Relaxed point defects in ScY3Al4O12 (Pm)

Each is one defect in a periodic cell, named by the atoms that it adds and removes. Nearby atoms may have rearranged, and its site needn't be the most stable one. Unless it was free, the lattice is the bulk crystal's, which may come from another functional.

One interstitial H atom (Al16HO48Sc4Y12, net moment 1 μB), relaxed in r2SCAN with the lattice free:
81
Lattice="0.0156 0 -10.2545 -5.3082 -7.3483 -5.1192 -5.3082 7.3482 -5.1192" pbc="T T T"
O -9.044 -1.469 -16.876
O -9.044 1.486 -16.876
O -6.322 -1.418 -16.36
O -6.322 1.435 -16.36
O -7.812 -3.669 -15.817
O -7.812 3.686 -15.817
Sc -10.26 0.008 -15.45
Al -7.957 -1.813 -15.353
Al -7.957 1.83 -15.353
Y -5.578 -3.657 -15.297
Y -5.578 3.674 -15.297
O -8.176 0.008 -14.934
O -6.88 -2.151 -13.837
O -6.88 2.168 -13.837
O -5.414 0.008 -13.403
Y -2.942 -3.67 -12.888
Y -2.942 3.686 -12.888
Al -5.287 -5.532 -12.821
Al -5.293 -1.805 -12.822
Al -5.293 1.822 -12.822
Al -5.287 5.549 -12.821
Y -7.653 0.008 -12.749
O -5.193 -3.67 -12.368
O -5.193 3.687 -12.368
O -9.066 -1.471 -11.744
O -3.748 -1.468 -11.746
O -9.066 1.488 -11.744
O -3.748 1.485 -11.746
O -6.358 -1.435 -11.281
O -6.358 1.451 -11.281
O -6.327 -5.924 -11.246
O -7.812 -3.668 -10.677
O -7.812 3.685 -10.677
Sc -10.313 0.008 -10.327
Sc -4.923 0.008 -10.344
Y -5.576 -3.656 -10.175
Al -7.98 -1.834 -10.238
Al -2.642 -1.806 -10.233
Al -2.642 1.822 -10.233
Al -7.98 1.851 -10.238
Y -5.576 3.673 -10.175
O -8.226 0.008 -9.788
O -2.831 0.008 -9.799
H -6.705 0.008 -9.733
O -4.204 -5.155 -9.195
O -4.199 -2.171 -9.189
O -4.199 2.187 -9.189
O -4.204 5.172 -9.195
O -1.565 -2.153 -8.712
O -6.883 -2.127 -8.699
O -6.883 2.144 -8.699
O -1.565 2.169 -8.712
O -0.113 0.008 -8.282
O -5.325 0.008 -8.152
Y -2.945 -3.665 -7.756
Y -2.945 3.681 -7.756
Al -5.297 -5.526 -7.696
Al -5.279 -1.804 -7.679
Al -5.279 1.821 -7.679
Al -5.297 5.543 -7.696
Y -7.618 0.008 -7.566
Y -2.356 0.008 -7.615
O -5.204 -3.665 -7.24
O -5.204 3.682 -7.24
O -3.73 -1.496 -6.608
O -3.73 1.513 -6.608
O -1.019 -1.407 -6.127
Sc -4.948 0.008 -5.203
Al -2.645 -1.808 -5.103
Al -2.645 1.825 -5.103
O -2.872 0.008 -4.678
O -4.214 -5.151 -4.07
O -4.209 -2.173 -4.06
O -4.209 2.189 -4.06
O -4.214 5.167 -4.07
O -1.575 -2.148 -3.581
O -1.575 2.165 -3.581
O -0.112 0.008 -3.153
Y -2.354 0.008 -2.493
O -1.039 -1.41 -1.008
O -1.039 1.426 -1.008
